Relaxed surfaces of CoPd3 (Pm-3m)

Miller indices refer to the conventional cell with roughly a = 3.8 Å. A slab's termination, or an adsorbate's site, needn't be the most stable one. Unless it was free, the lattice is the bulk crystal's, which may come from another functional.

A (111) slab with H added as an adsorbate (4 Co, 1 H and 12 Pd atoms, net moment 12.2 μB), relaxed in RPBE with the first 8 atoms held:
17
Lattice="5.5203 0 0 2.7602 4.7807 0 0 0 21.041" pbc="T T F"
Pd 4.155 2.399 5.867
Pd 6.885 2.399 5.867
Pd 5.52 4.763 5.867
Co 0 0 6.05
Co 5.52 3.187 8.042
Pd 1.39 0.802 8.154
Pd 4.131 0.802 8.154
Pd 2.76 3.176 8.154
Co 2.76 1.594 10.431
Pd 5.52 1.608 10.377
Pd 4.153 3.977 10.377
Pd 6.888 3.977 10.377
Co 0 0 12.481
Pd 2.76 0.038 12.688
Pd 1.413 2.371 12.688
Pd 4.107 2.371 12.688
H 5.52 3.187 13.469

A (111) slab with OH added as an adsorbate (4 Co, 1 H, 1 O and 12 Pd atoms, net moment 12.8 μB), relaxed in RPBE with the first 8 atoms held:
18
Lattice="5.5203 0 0 2.7602 4.7807 0 0 0 21.041" pbc="T T F"
Pd 4.155 2.399 5.867
Pd 6.885 2.399 5.867
Pd 5.52 4.763 5.867
Co 0 0 6.05
Co 5.52 3.187 8.042
Pd 1.39 0.802 8.154
Pd 4.131 0.802 8.154
Pd 2.76 3.176 8.154
Co 2.728 1.612 10.449
Pd 5.492 1.616 10.368
Pd 4.121 3.995 10.412
Pd 6.867 3.998 10.368
Pd 6.884 2.4 12.594
Co 2.826 4.743 12.6
Pd 2.691 0.025 12.657
Pd 4.084 2.438 12.657
O 4.523 0.576 14.069
H 4.767 0.435 14.999

A (221) slab (16 Co and 48 Pd atoms, net moment 51.8 μB), relaxed in r2SCAN:
64
Lattice="5.4409 0 0 0 16.3228 0 0 0 24.5395" pbc="T T F"
Pd 0 15.35 7.236
Co 2.72 15.285 7.382
Pd 1.344 13.093 7.78
Pd 4.097 13.093 7.78
Pd 1.402 4.975 7.862
Pd 4.039 4.975 7.862
Pd 0 2.722 8.417
Pd 2.72 10.836 8.404
Co 2.72 2.784 8.563
Co 0 10.876 8.576
Pd 1.38 0.522 8.973
Pd 4.061 0.522 8.973
Pd 1.373 8.62 9.025
Pd 4.068 8.62 9.025
Co 0 14.504 9.635
Co 2.72 6.337 9.655
Pd 0 6.363 9.695
Pd 2.72 14.493 9.742
Pd 1.346 4.082 10.398
Pd 4.095 4.082 10.398
Pd 1.371 12.207 10.36
Pd 4.07 12.207 10.36
Co 0 1.809 10.943
Co 2.72 9.937 10.898
Pd 2.72 1.801 11.016
Pd 0 9.937 11.031
Pd 1.368 7.685 11.609
Pd 4.073 7.685 11.609
Pd 1.353 15.879 11.594
Pd 4.088 15.879 11.594
Pd 0 13.612 12.227
Pd 2.72 5.431 12.313
Co 0 5.454 12.275
Co 2.72 13.589 12.265
Pd 1.367 3.164 12.945
Pd 4.074 3.164 12.945
Pd 1.353 11.358 12.93
Pd 4.088 11.358 12.93
Pd 0 0.919 13.523
Pd 2.72 9.107 13.508
Co 2.72 0.911 13.597
Co 0 9.106 13.642
Pd 1.375 14.962 14.142
Pd 4.066 14.962 14.142
Pd 1.35 6.836 14.18
Pd 4.091 6.836 14.18
Pd 0 4.55 14.797
Pd 2.72 12.68 14.844
Co 2.72 4.539 14.905
Co 0 12.706 14.885
Pd 1.347 10.423 15.514
Pd 4.094 10.423 15.514
Pd 1.341 2.199 15.566
Pd 4.1 2.199 15.566
Co 2.72 8.168 15.963
Co 0 16.259 15.977
Pd 0 8.208 16.135
Pd 2.72 16.321 16.122
Pd 1.318 14.068 16.678
Pd 4.123 14.068 16.678
Pd 1.376 5.95 16.759
Pd 4.065 5.95 16.759
Co 0 3.759 17.158
Pd 2.72 3.693 17.303

A (211) slab (14 Co and 42 Pd atoms, net moment 44.8 μB), relaxed in r2SCAN:
56
Lattice="5.4409 0 0 0 13.3275 0 0 0 25.2746" pbc="T T F"
Pd 0 10.906 7.269
Co 2.72 11.201 7.398
Pd 1.361 13.305 7.925
Pd 4.08 13.305 7.925
Pd 1.372 6.783 8.028
Pd 4.069 6.783 8.028
Pd 2.72 2.178 8.642
Pd 2.72 9.011 8.558
Co 0 2.197 8.814
Co 0 8.861 8.774
Pd 1.351 4.418 9.378
Pd 4.09 4.418 9.378
Pd 1.345 11.121 9.605
Pd 4.096 11.121 9.605
Co 2.72 0.026 10.204
Co 2.72 6.663 10.242
Pd 0 0.026 10.302
Pd 0 6.598 10.317
Pd 1.378 2.241 11.031
Pd 4.063 2.241 11.031
Pd 1.374 8.854 11.071
Pd 4.067 8.854 11.071
Co 0 4.421 11.779
Pd 2.72 4.468 11.81
Co 0 11.086 11.915
Pd 2.72 11.079 11.922
Pd 1.36 0 12.637
Pd 4.081 0 12.637
Pd 1.36 6.664 12.637
Pd 4.081 6.664 12.637
Pd 0 2.248 13.353
Co 2.72 2.241 13.359
Pd 0 8.86 13.465
Co 2.72 8.907 13.496
Pd 1.347 4.473 14.203
Pd 4.094 4.473 14.203
Pd 1.343 11.087 14.244
Pd 4.098 11.087 14.244
Co 0 6.665 15.033
Pd 2.72 6.73 14.958
Pd 2.72 13.301 14.973
Co 0 13.302 15.07
Pd 1.376 2.206 15.669
Pd 4.065 2.206 15.669
Pd 1.369 8.909 15.897
Pd 4.072 8.909 15.897
Co 2.72 4.466 16.5
Co 2.72 11.131 16.461
Pd 0 11.15 16.633
Pd 0 4.317 16.717
Pd 1.348 6.544 17.246
Pd 4.093 6.544 17.246
Pd 1.359 0.022 17.35
Pd 4.082 0.022 17.35
Co 0 2.127 17.877
Pd 2.72 2.421 18.006
